Relaxed structures: Fm-3m YN(100) on Ia-3 Lu2O3(100)

9 cells of YN(100) on 1 of Lu2O3(100), with [01-1] along [001]; the film is strained by −1.2% and −1.2% in the plane and +0.7% along its normal. The learned potential PET-MAD placed the film on the substrate, for up to three pairs of terminations. DFT then relaxed up to 6 Å on each side of the interface, with the rest of the substrate held and the rest of the film rigid, and the same atoms of each slab alone.

The interface (64 Lu, 90 N, 96 O and 90 Y atoms), relaxed in r2SCAN+rVV10:
340
Lattice="10.2395 0 0 0 10.2395 0 0 0 60.48" pbc="T T F"
O 8.641 6.395 7.511
Lu 4.771 7.437 8.717
Lu 9.754 7.615 8.719
Lu 7.916 5.096 8.968
Lu 2.535 0.127 9.054
O 1.357 8.552 9.449
O 3.85 1.578 9.688
O 9.248 3.618 9.726
O 6.37 6.756 9.668
O 3.634 6.191 9.775
O 4.071 9.027 9.812
O 8.786 9.011 9.802
O 6.956 0.855 9.94
O 1.242 1.13 10.249
O 6.459 3.995 10.156
O 9.104 6.34 10.284
Lu 5.287 0.431 10.942
Lu 7.758 2.461 10.901
Lu 5.215 5.334 11.13
Lu 2.547 7.615 11.116
Lu 10.178 9.929 11.121
Lu 2.668 2.428 11.213
Lu 7.63 7.798 11.156
Lu 10.121 4.731 11.267
O 1.131 6.339 12.122
O 9.194 1.216 12.206
O 4.031 3.875 12.174
O 6.14 9.032 12.169
O 1.57 9.105 12.429
O 3.576 1.097 12.505
O 1.256 3.55 12.5
O 6.685 6.244 12.489
O 6.373 1.624 12.576
O 8.688 4.011 12.55
O 3.877 6.683 12.592
O 8.98 8.693 12.641
Lu 7.64 0.053 13.371
Lu 2.584 5.116 13.382
Lu 4.822 2.536 13.722
Lu 9.899 2.548 13.73
Lu 0.331 7.689 13.714
Lu 5.445 7.681 13.713
Lu 2.564 10.225 14.049
Lu 7.667 5.125 14.069
O 1.23 1.562 14.855
O 6.349 3.558 14.855
O 9.01 6.682 14.855
O 3.89 8.678 14.855
O 8.678 1.11 14.975
O 3.558 4.01 14.975
O 1.562 6.229 14.975
O 6.682 9.13 14.975
O 4.01 1.23 15.307
O 9.13 3.89 15.307
O 6.229 6.349 15.307
O 1.11 9.01 15.307
Lu 0 0.339 16.305
Lu 2.56 2.56 16.305
Lu 7.68 2.56 16.305
Lu 5.12 4.78 16.305
Lu 0 5.459 16.305
Lu 2.56 7.68 16.305
Lu 7.68 7.68 16.305
Lu 5.12 9.9 16.305
O 6.229 1.23 17.303
O 1.11 3.89 17.303
O 4.01 6.349 17.303
O 9.13 9.01 17.303
O 1.562 1.11 17.635
O 6.682 4.01 17.635
O 8.678 6.229 17.635
O 3.558 9.13 17.635
O 9.01 1.562 17.755
O 3.89 3.558 17.755
O 1.23 6.682 17.755
O 6.349 8.678 17.755
Lu 7.68 0 18.525
Lu 2.56 5.12 18.525
Lu 0.339 2.56 18.865
Lu 5.459 2.56 18.865
Lu 4.78 7.68 18.865
Lu 9.9 7.68 18.865
Lu 2.56 0 19.204
Lu 7.68 5.12 19.204
O 3.89 1.562 19.974
O 9.01 3.558 19.975
O 6.349 6.682 19.974
O 1.23 8.678 19.974
O 6.682 1.11 20.095
O 1.562 4.01 20.095
O 3.558 6.229 20.095
O 8.678 9.13 20.095
O 1.11 1.23 20.427
O 6.229 3.89 20.427
O 9.13 6.349 20.427
O 4.01 9.01 20.427
Lu 5.12 0.339 21.425
Lu 2.56 2.56 21.425
Lu 7.68 2.56 21.425
Lu 0 4.78 21.425
Lu 5.12 5.459 21.425
Lu 2.56 7.68 21.425
Lu 7.68 7.68 21.425
Lu 0 9.9 21.425
O 9.13 1.23 22.423
O 4.01 3.89 22.423
O 1.11 6.349 22.423
O 6.229 9.01 22.423
O 3.558 1.11 22.755
O 8.678 4.01 22.755
O 6.682 6.229 22.755
O 1.562 9.13 22.755
O 6.349 1.562 22.875
O 1.23 3.558 22.875
O 3.89 6.682 22.875
O 9.01 8.678 22.875
Lu 7.69 0.009 23.641
Lu 2.535 5.142 23.676
Lu 5.422 7.714 23.946
Lu 4.755 2.556 23.956
Lu 9.941 2.572 24.002
Lu 0.356 7.709 24.026
Lu 2.519 0.058 24.325
Lu 7.754 5.185 24.303
O 6.387 3.613 24.91
O 3.856 8.752 25.045
O 8.721 1.097 25.222
O 1.23 1.609 25.206
O 3.544 3.968 25.168
O 1.575 6.323 25.229
O 6.649 9.16 25.221
O 9.024 6.733 25.261
O 6.272 6.401 25.423
O 3.988 1.243 25.554
O 9.22 3.918 25.578
O 1.068 9.109 25.552
Lu 7.675 2.626 26.341
Lu 5.136 4.864 26.33
Lu 7.547 7.772 26.491
Lu 2.609 2.564 26.628
Lu 2.554 7.845 26.589
Lu 4.975 9.857 26.575
Lu 0 0.351 26.67
Lu 0.042 5.656 26.737
O 4.014 6.404 27.222
O 1.407 4.169 27.428
O 6.162 1.232 27.472
O 8.958 9.056 27.455
O 6.701 4.108 27.57
O 4.039 3.674 27.9
O 8.741 1.672 28.042
O 6.238 8.598 27.972
O 3.564 9.13 27.959
O 1.333 1.452 28.108
O 1.332 6.928 28.117
O 9.192 4.963 28.436
Lu 10.167 3.103 28.546
Lu 2.83 5.405 28.478
Lu 7.515 10.171 28.494
Lu 5.728 2.848 28.721
Y 4.81 8.327 29.8
Y 1.399 8.024 30.261
Y 1.674 1.21 30.526
Y 8.346 4.959 30.498
N 3.185 6.379 30.529
N 6.762 10.027 30.602
N 10.149 3.069 30.732
N 6.625 3.103 30.778
N 10.074 9.892 30.843
N 3.309 3.068 30.926
N 6.674 6.51 30.871
Y 8.359 8.189 30.929
N 3.334 9.883 30.866
Y 8.459 1.436 30.985
Y 4.964 4.876 31.021
N 10.081 6.537 31.006
Y 4.938 1.276 31.09
Y 1.501 4.738 31.087
N 8.355 8.226 33.247
Y 3.234 9.803 33.236
Y 10.176 9.885 33.232
N 4.991 1.347 33.3
N 1.556 1.359 33.324
N 8.386 1.401 33.253
Y 3.236 3.024 33.324
Y 6.719 3.136 33.315
Y 10.084 3.067 33.336
N 1.556 4.77 33.291
N 4.964 4.816 33.271
Y 6.659 6.532 33.268
Y 10.074 6.511 33.306
Y 3.27 6.589 33.299
Y 6.646 9.854 33.349
N 8.385 4.763 33.363
N 1.575 8.172 33.401
N 4.97 8.197 33.468
Y 1.558 1.371 35.766
Y 4.971 1.371 35.766
Y 8.384 1.371 35.766
N 3.264 3.078 35.766
N 6.677 3.078 35.766
N 10.091 3.078 35.766
Y 1.558 4.785 35.766
Y 4.971 4.785 35.766
Y 8.384 4.785 35.766
N 3.264 6.491 35.766
N 6.677 6.491 35.766
N 10.091 6.491 35.766
Y 1.558 8.198 35.766
Y 4.971 8.198 35.766
Y 8.384 8.198 35.766
N 3.264 9.904 35.766
N 6.677 9.904 35.766
N 10.091 9.904 35.766
N 1.558 1.371 38.227
N 4.971 1.371 38.227
N 8.384 1.371 38.227
Y 3.264 3.078 38.227
Y 6.677 3.078 38.227
Y 10.091 3.078 38.227
N 1.558 4.785 38.227
N 4.971 4.785 38.227
N 8.384 4.785 38.227
Y 3.264 6.491 38.227
Y 6.677 6.491 38.227
Y 10.091 6.491 38.227
N 1.558 8.198 38.227
N 4.971 8.198 38.227
N 8.384 8.198 38.227
Y 3.264 9.904 38.227
Y 6.677 9.904 38.227
Y 10.091 9.904 38.227
Y 1.558 1.371 40.689
Y 4.971 1.371 40.689
Y 8.384 1.371 40.689
N 3.264 3.078 40.689
N 6.677 3.078 40.689
N 10.091 3.078 40.689
Y 1.558 4.785 40.689
Y 4.971 4.785 40.689
Y 8.384 4.785 40.689
N 3.264 6.491 40.689
N 6.677 6.491 40.689
N 10.091 6.491 40.689
Y 1.558 8.198 40.689
Y 4.971 8.198 40.689
Y 8.384 8.198 40.689
N 3.264 9.904 40.689
N 6.677 9.904 40.689
N 10.091 9.904 40.689
N 1.558 1.371 43.15
N 4.971 1.371 43.15
N 8.384 1.371 43.15
Y 3.264 3.078 43.15
Y 6.677 3.078 43.15
Y 10.091 3.078 43.15
N 1.558 4.785 43.15
N 4.971 4.785 43.15
N 8.384 4.785 43.15
Y 3.264 6.491 43.15
Y 6.677 6.491 43.15
Y 10.091 6.491 43.15
N 1.558 8.198 43.15
N 4.971 8.198 43.15
N 8.384 8.198 43.15
Y 3.264 9.904 43.15
Y 6.677 9.904 43.15
Y 10.091 9.904 43.15
Y 1.558 1.371 45.612
Y 4.971 1.371 45.612
Y 8.384 1.371 45.612
N 3.264 3.078 45.612
N 6.677 3.078 45.612
N 10.091 3.078 45.612
Y 1.558 4.785 45.612
Y 4.971 4.785 45.612
Y 8.384 4.785 45.612
N 3.264 6.491 45.612
N 6.677 6.491 45.612
N 10.091 6.491 45.612
Y 1.558 8.198 45.612
Y 4.971 8.198 45.612
Y 8.384 8.198 45.612
N 3.264 9.904 45.612
N 6.677 9.904 45.612
N 10.091 9.904 45.612
N 1.558 1.371 48.073
N 4.971 1.371 48.073
N 8.384 1.371 48.073
Y 3.264 3.078 48.073
Y 6.677 3.078 48.073
Y 10.091 3.078 48.073
N 1.558 4.785 48.073
N 4.971 4.785 48.073
N 8.384 4.785 48.073
Y 3.264 6.491 48.073
Y 6.677 6.491 48.073
Y 10.091 6.491 48.073
N 1.558 8.198 48.073
N 4.971 8.198 48.073
N 8.384 8.198 48.073
Y 3.264 9.904 48.073
Y 6.677 9.904 48.073
Y 10.091 9.904 48.073
Y 1.56 1.371 50.538
Y 4.973 1.371 50.538
Y 8.387 1.371 50.538
Y 1.56 4.785 50.538
Y 4.973 4.785 50.538
Y 8.387 4.785 50.538
Y 1.56 8.198 50.538
Y 4.973 8.198 50.538
Y 8.387 8.198 50.538
N 3.26 3.078 50.554
N 6.673 3.078 50.554
N 10.086 3.078 50.554
N 3.26 6.491 50.554
N 6.673 6.491 50.554
N 10.086 6.491 50.554
N 3.26 9.904 50.554
N 6.673 9.904 50.554
N 10.086 9.904 50.554
N 1.554 1.369 52.895
N 4.967 1.369 52.895
N 8.38 1.369 52.895
Y 3.264 3.076 52.94
Y 6.677 3.076 52.94
Y 10.09 3.076 52.94
N 1.554 4.782 52.895
N 4.967 4.782 52.895
N 8.38 4.782 52.895
Y 3.264 6.489 52.94
Y 6.677 6.489 52.94
Y 10.09 6.489 52.94
N 1.554 8.195 52.895
N 4.967 8.195 52.895
N 8.38 8.195 52.895
Y 3.264 9.902 52.94
Y 6.677 9.902 52.94
Y 10.09 9.902 52.94

The strained slab of Fm-3m YN(100) alone (90 N and 90 Y atoms), relaxed in r2SCAN+rVV10:
180
Lattice="10.2395 0 0 0 10.2395 0 0 0 35.84" pbc="T T F"
Y 1.595 1.398 6.905
Y 5.008 1.398 6.905
Y 8.421 1.399 6.904
Y 1.595 4.811 6.905
Y 5.008 4.811 6.905
Y 8.421 4.812 6.905
Y 1.595 8.224 6.905
Y 5.008 8.225 6.905
Y 8.421 8.225 6.905
N 3.299 3.105 6.955
N 6.712 3.105 6.955
N 10.126 3.105 6.955
N 3.299 6.519 6.955
N 6.712 6.518 6.955
N 10.125 6.518 6.955
N 3.299 9.931 6.956
N 6.712 9.931 6.955
N 10.126 9.931 6.955
N 1.594 1.399 9.289
N 5.007 1.399 9.289
N 8.42 1.399 9.289
Y 3.301 3.105 9.308
Y 6.715 3.105 9.308
Y 10.128 3.105 9.308
N 1.594 4.812 9.289
N 5.007 4.812 9.289
N 8.42 4.812 9.289
Y 3.301 6.518 9.308
Y 6.715 6.518 9.308
Y 10.128 6.518 9.308
N 1.594 8.225 9.289
N 5.007 8.225 9.289
N 8.42 8.225 9.289
Y 3.301 9.931 9.308
Y 6.715 9.931 9.308
Y 10.128 9.931 9.308
Y 1.595 1.399 11.768
Y 5.008 1.399 11.768
Y 8.421 1.399 11.768
N 3.301 3.106 11.768
N 6.714 3.106 11.768
N 10.127 3.106 11.768
Y 1.595 4.812 11.768
Y 5.008 4.812 11.768
Y 8.421 4.812 11.768
N 3.301 6.519 11.768
N 6.714 6.519 11.768
N 10.127 6.519 11.768
Y 1.595 8.225 11.768
Y 5.008 8.225 11.768
Y 8.421 8.225 11.768
N 3.301 9.932 11.768
N 6.714 9.932 11.768
N 10.127 9.932 11.768
N 1.595 1.399 14.23
N 5.008 1.399 14.23
N 8.421 1.399 14.23
Y 3.301 3.106 14.23
Y 6.714 3.106 14.23
Y 10.127 3.106 14.23
N 1.595 4.812 14.23
N 5.008 4.812 14.23
N 8.421 4.812 14.23
Y 3.301 6.519 14.23
Y 6.714 6.519 14.23
Y 10.127 6.519 14.23
N 1.595 8.225 14.23
N 5.008 8.225 14.23
N 8.421 8.225 14.23
Y 3.301 9.932 14.23
Y 6.714 9.932 14.23
Y 10.127 9.932 14.23
Y 1.595 1.399 16.691
Y 5.008 1.399 16.691
Y 8.421 1.399 16.691
N 3.301 3.106 16.691
N 6.714 3.106 16.691
N 10.127 3.106 16.691
Y 1.595 4.812 16.691
Y 5.008 4.812 16.691
Y 8.421 4.812 16.691
N 3.301 6.519 16.691
N 6.714 6.519 16.691
N 10.127 6.519 16.691
Y 1.595 8.225 16.691
Y 5.008 8.225 16.691
Y 8.421 8.225 16.691
N 3.301 9.932 16.691
N 6.714 9.932 16.691
N 10.127 9.932 16.691
N 1.595 1.399 19.153
N 5.008 1.399 19.153
N 8.421 1.399 19.153
Y 3.301 3.106 19.153
Y 6.714 3.106 19.153
Y 10.127 3.106 19.153
N 1.595 4.812 19.153
N 5.008 4.812 19.153
N 8.421 4.812 19.153
Y 3.301 6.519 19.153
Y 6.714 6.519 19.153
Y 10.127 6.519 19.153
N 1.595 8.225 19.153
N 5.008 8.225 19.153
N 8.421 8.225 19.153
Y 3.301 9.932 19.153
Y 6.714 9.932 19.153
Y 10.127 9.932 19.153
Y 1.595 1.399 21.614
Y 5.008 1.399 21.614
Y 8.421 1.399 21.614
N 3.301 3.106 21.614
N 6.714 3.106 21.614
N 10.127 3.106 21.614
Y 1.595 4.812 21.614
Y 5.008 4.812 21.614
Y 8.421 4.812 21.614
N 3.301 6.519 21.614
N 6.714 6.519 21.614
N 10.127 6.519 21.614
Y 1.595 8.225 21.614
Y 5.008 8.225 21.614
Y 8.421 8.225 21.614
N 3.301 9.932 21.614
N 6.714 9.932 21.614
N 10.127 9.932 21.614
N 1.595 1.399 24.076
N 5.008 1.399 24.076
N 8.421 1.399 24.076
Y 3.301 3.106 24.076
Y 6.714 3.106 24.076
Y 10.127 3.106 24.076
N 1.595 4.812 24.076
N 5.008 4.812 24.076
N 8.421 4.812 24.076
Y 3.301 6.519 24.076
Y 6.714 6.519 24.076
Y 10.127 6.519 24.076
N 1.595 8.225 24.076
N 5.008 8.225 24.076
N 8.421 8.225 24.076
Y 3.301 9.932 24.076
Y 6.714 9.932 24.076
Y 10.127 9.932 24.076
Y 1.597 1.399 26.541
Y 5.01 1.399 26.541
Y 8.424 1.399 26.541
Y 1.597 4.812 26.541
Y 5.01 4.812 26.541
Y 8.424 4.812 26.541
Y 1.597 8.225 26.541
Y 5.01 8.225 26.541
Y 8.424 8.225 26.541
N 3.297 3.105 26.557
N 6.71 3.105 26.557
N 10.123 3.105 26.557
N 3.297 6.518 26.557
N 6.71 6.518 26.557
N 10.123 6.518 26.557
N 3.297 9.931 26.557
N 6.71 9.931 26.557
N 10.123 9.931 26.557
N 1.591 1.396 28.898
N 5.004 1.396 28.898
N 8.417 1.396 28.898
Y 3.301 3.104 28.942
Y 6.714 3.104 28.942
Y 10.127 3.104 28.942
N 1.591 4.809 28.898
N 5.004 4.809 28.898
N 8.417 4.809 28.898
Y 3.301 6.517 28.942
Y 6.714 6.517 28.942
Y 10.127 6.517 28.942
N 1.591 8.223 28.898
N 5.004 8.223 28.898
N 8.417 8.223 28.898
Y 3.301 9.93 28.942
Y 6.714 9.93 28.942
Y 10.127 9.93 28.942

The interface (64 Lu, 90 N, 96 O and 90 Y atoms), relaxed in r2SCAN+rVV10:
340
Lattice="10.2395 0 0 0 10.2395 0 0 0 60.48" pbc="T T F"
O 6.517 3.846 6.805
O 8.832 6.405 6.803
Lu 7.676 5.127 7.945
Lu 5.659 2.553 8.039
Lu 9.704 7.688 8.041
Lu 2.559 0.004 8.431
O 3.798 1.747 8.826
O 1.325 8.504 8.826
O 6.686 1.093 9.115
O 9.054 3.707 9.099
O 6.299 6.54 9.096
O 8.674 9.147 9.113
O 1.27 1.055 9.605
O 6.228 3.75 9.644
O 9.127 6.491 9.642
O 3.849 9.192 9.606
Lu 7.818 2.479 10.338
Lu 7.538 7.766 10.336
Lu 5.226 0.359 10.447
Lu 10.132 9.886 10.447
Lu 2.593 2.447 10.532
Lu 2.527 7.798 10.533
Lu 9.99 4.841 10.564
Lu 5.369 5.402 10.564
O 9.189 1.201 11.529
O 3.978 3.891 11.483
O 1.143 6.353 11.482
O 6.17 9.043 11.529
O 3.575 1.12 11.812
O 1.203 3.571 11.779
O 3.92 6.671 11.778
O 1.545 9.122 11.812
O 8.62 3.979 11.893
O 6.742 6.266 11.892
O 6.389 1.565 11.959
O 8.974 8.679 11.959
Lu 7.679 0.001 12.741
Lu 2.561 5.123 12.67
Lu 4.814 2.562 13.05
Lu 9.9 2.554 13.058
Lu 0.304 7.681 13.05
Lu 5.458 7.688 13.057
Lu 2.559 0 13.405
Lu 7.678 5.121 13.445
O 1.23 1.562 14.193
O 6.349 3.558 14.193
O 9.01 6.682 14.193
O 3.89 8.678 14.193
O 8.678 1.11 14.313
O 3.558 4.01 14.313
O 1.562 6.229 14.313
O 6.682 9.13 14.313
O 4.01 1.23 14.645
O 9.13 3.89 14.645
O 6.229 6.349 14.645
O 1.11 9.01 14.645
Lu 0 0.339 15.643
Lu 2.56 2.56 15.643
Lu 7.68 2.56 15.643
Lu 5.12 4.78 15.643
Lu 0 5.459 15.643
Lu 2.56 7.68 15.643
Lu 7.68 7.68 15.643
Lu 5.12 9.9 15.643
O 6.229 1.23 16.641
O 1.11 3.89 16.641
O 4.01 6.349 16.641
O 9.13 9.01 16.641
O 1.562 1.11 16.973
O 6.682 4.01 16.973
O 8.678 6.229 16.973
O 3.558 9.13 16.973
O 9.01 1.562 17.093
O 3.89 3.558 17.093
O 1.23 6.682 17.093
O 6.349 8.678 17.093
Lu 7.68 0 17.863
Lu 2.56 5.12 17.863
Lu 0.339 2.56 18.203
Lu 5.459 2.56 18.203
Lu 4.78 7.68 18.203
Lu 9.9 7.68 18.203
Lu 2.56 0 18.542
Lu 7.68 5.12 18.542
O 3.89 1.562 19.312
O 9.01 3.558 19.312
O 6.349 6.682 19.312
O 1.23 8.678 19.312
O 6.682 1.11 19.433
O 1.562 4.01 19.433
O 3.558 6.229 19.433
O 8.678 9.13 19.433
O 1.11 1.23 19.765
O 6.229 3.89 19.765
O 9.13 6.349 19.765
O 4.01 9.01 19.765
Lu 5.12 0.339 20.763
Lu 2.56 2.56 20.763
Lu 7.68 2.56 20.763
Lu 0 4.78 20.763
Lu 5.12 5.459 20.763
Lu 2.56 7.68 20.763
Lu 7.68 7.68 20.763
Lu 0 9.9 20.763
O 9.13 1.23 21.761
O 4.01 3.89 21.761
O 1.11 6.349 21.761
O 6.229 9.01 21.761
O 3.558 1.11 22.093
O 8.678 4.01 22.093
O 6.682 6.229 22.093
O 1.562 9.13 22.093
O 6.349 1.562 22.213
O 1.23 3.558 22.213
O 3.89 6.682 22.213
O 9.01 8.678 22.213
Lu 2.56 5.12 22.922
Lu 7.68 0 22.974
Lu 4.777 2.547 23.339
Lu 9.928 2.549 23.331
Lu 0.342 7.693 23.339
Lu 5.431 7.69 23.331
Lu 2.56 0 23.672
Lu 7.679 5.119 23.724
O 1.251 1.559 24.444
O 3.869 8.68 24.443
O 3.491 3.981 24.472
O 1.629 6.26 24.47
O 8.693 1.106 24.559
O 6.328 3.579 24.617
O 9.03 6.66 24.616
O 6.667 9.133 24.559
O 4.058 1.204 24.86
O 9.087 3.859 24.885
O 6.271 6.379 24.885
O 1.062 9.036 24.86
Lu 4.881 4.886 25.747
Lu 0.238 5.354 25.743
Lu 0.067 0.345 25.943
Lu 7.741 2.406 25.858
Lu 7.617 7.832 25.859
Lu 5.053 9.894 25.942
Lu 2.675 2.483 26.001
Lu 2.445 7.756 26
O 6.437 1.043 26.801
O 1.11 3.754 26.816
O 4.009 6.486 26.818
O 8.922 9.195 26.801
O 1.112 6.551 27.149
O 1.589 1.068 27.231
O 4.006 3.69 27.154
O 3.53 9.174 27.229
O 9.03 1.672 27.486
O 6.329 8.567 27.487
Lu 2.558 5.122 28.023
Lu 7.679 10.238 28.039
Lu 0.668 2.338 28.494
Lu 4.447 7.909 28.5
O 2.009 3.615 29.332
O 3.097 6.636 29.328
N 0.799 1.691 31.304
N 4.329 8.565 31.286
Y 2.563 0.009 31.432
Y 2.584 3.439 31.369
Y 2.542 6.818 31.369
Y 5.967 0.021 31.537
N 7.679 1.695 31.494
Y 5.953 3.422 31.492
Y 9.38 3.466 31.55
Y 5.988 6.794 31.549
Y 9.414 6.837 31.494
N 7.686 8.565 31.494
Y 9.399 10.238 31.539
N 4.27 1.7 31.585
N 4.343 5.084 31.646
N 7.683 5.129 31.557
N 0.783 5.175 31.649
N 0.856 8.559 31.586
N 2.564 0.009 33.846
N 9.392 0.024 33.891
Y 0.876 1.729 33.914
Y 4.249 1.73 33.901
Y 7.675 1.721 33.922
N 5.996 3.41 33.914
N 9.388 3.403 33.879
Y 0.884 5.137 33.916
Y 4.244 5.122 33.915
Y 7.684 5.13 33.928
N 9.37 6.849 33.915
N 5.978 6.857 33.879
Y 0.879 8.529 33.902
Y 4.252 8.53 33.917
Y 7.691 8.539 33.922
N 5.974 10.234 33.889
N 2.536 3.402 33.968
N 2.593 6.858 33.969
Y 2.564 0.011 36.372
Y 5.977 0.011 36.372
Y 9.39 0.011 36.372
N 0.857 1.717 36.372
N 4.271 1.717 36.372
N 7.684 1.717 36.372
Y 2.564 3.424 36.372
Y 5.977 3.424 36.372
Y 9.39 3.424 36.372
N 0.857 5.13 36.372
N 4.271 5.13 36.372
N 7.684 5.13 36.372
Y 2.564 6.837 36.372
Y 5.977 6.837 36.372
Y 9.39 6.837 36.372
N 0.857 8.543 36.372
N 4.271 8.543 36.372
N 7.684 8.543 36.372
N 2.564 0.011 38.834
N 5.977 0.011 38.834
N 9.39 0.011 38.834
Y 0.857 1.717 38.834
Y 4.271 1.717 38.834
Y 7.684 1.717 38.834
N 2.564 3.424 38.834
N 5.977 3.424 38.834
N 9.39 3.424 38.834
Y 0.857 5.13 38.834
Y 4.271 5.13 38.834
Y 7.684 5.13 38.834
N 2.564 6.837 38.834
N 5.977 6.837 38.834
N 9.39 6.837 38.834
Y 0.857 8.543 38.834
Y 4.271 8.543 38.834
Y 7.684 8.543 38.834
Y 2.564 0.011 41.295
Y 5.977 0.011 41.295
Y 9.39 0.011 41.295
N 0.857 1.717 41.295
N 4.271 1.717 41.295
N 7.684 1.717 41.295
Y 2.564 3.424 41.295
Y 5.977 3.424 41.295
Y 9.39 3.424 41.295
N 0.857 5.13 41.295
N 4.271 5.13 41.295
N 7.684 5.13 41.295
Y 2.564 6.837 41.295
Y 5.977 6.837 41.295
Y 9.39 6.837 41.295
N 0.857 8.543 41.295
N 4.271 8.543 41.295
N 7.684 8.543 41.295
N 2.564 0.011 43.757
N 5.977 0.011 43.757
N 9.39 0.011 43.757
Y 0.857 1.717 43.757
Y 4.271 1.717 43.757
Y 7.684 1.717 43.757
N 2.564 3.424 43.757
N 5.977 3.424 43.757
N 9.39 3.424 43.757
Y 0.857 5.13 43.757
Y 4.271 5.13 43.757
Y 7.684 5.13 43.757
N 2.564 6.837 43.757
N 5.977 6.837 43.757
N 9.39 6.837 43.757
Y 0.857 8.543 43.757
Y 4.271 8.543 43.757
Y 7.684 8.543 43.757
Y 2.564 0.011 46.218
Y 5.977 0.011 46.218
Y 9.39 0.011 46.218
N 0.857 1.717 46.218
N 4.271 1.717 46.218
N 7.684 1.717 46.218
Y 2.564 3.424 46.218
Y 5.977 3.424 46.218
Y 9.39 3.424 46.218
N 0.857 5.13 46.218
N 4.271 5.13 46.218
N 7.684 5.13 46.218
Y 2.564 6.837 46.218
Y 5.977 6.837 46.218
Y 9.39 6.837 46.218
N 0.857 8.543 46.218
N 4.271 8.543 46.218
N 7.684 8.543 46.218
N 2.564 0.011 48.68
N 5.977 0.011 48.68
N 9.39 0.011 48.68
Y 0.857 1.717 48.68
Y 4.271 1.717 48.68
Y 7.684 1.717 48.68
N 2.564 3.424 48.68
N 5.977 3.424 48.68
N 9.39 3.424 48.68
Y 0.857 5.13 48.68
Y 4.271 5.13 48.68
Y 7.684 5.13 48.68
N 2.564 6.837 48.68
N 5.977 6.837 48.68
N 9.39 6.837 48.68
Y 0.857 8.543 48.68
Y 4.271 8.543 48.68
Y 7.684 8.543 48.68
Y 2.567 0.011 51.145
Y 5.98 0.011 51.145
Y 9.393 0.011 51.145
Y 2.567 3.424 51.145
Y 5.98 3.424 51.145
Y 9.393 3.424 51.145
Y 2.567 6.837 51.145
Y 5.98 6.837 51.145
Y 9.393 6.837 51.145
N 0.853 1.717 51.161
N 4.266 1.717 51.161
N 7.68 1.717 51.161
N 0.853 5.13 51.161
N 4.266 5.13 51.161
N 7.68 5.13 51.161
N 0.853 8.543 51.161
N 4.266 8.543 51.161
N 7.68 8.543 51.161
N 2.56 0.008 53.502
N 5.973 0.008 53.502
N 9.387 0.008 53.502
Y 0.857 1.715 53.546
Y 4.27 1.715 53.546
Y 7.684 1.715 53.546
N 2.56 3.421 53.502
N 5.973 3.421 53.502
N 9.387 3.421 53.502
Y 0.857 5.128 53.546
Y 4.27 5.128 53.546
Y 7.684 5.128 53.546
N 2.56 6.834 53.502
N 5.973 6.834 53.502
N 9.387 6.834 53.502
Y 0.857 8.541 53.546
Y 4.27 8.541 53.546
Y 7.684 8.541 53.546
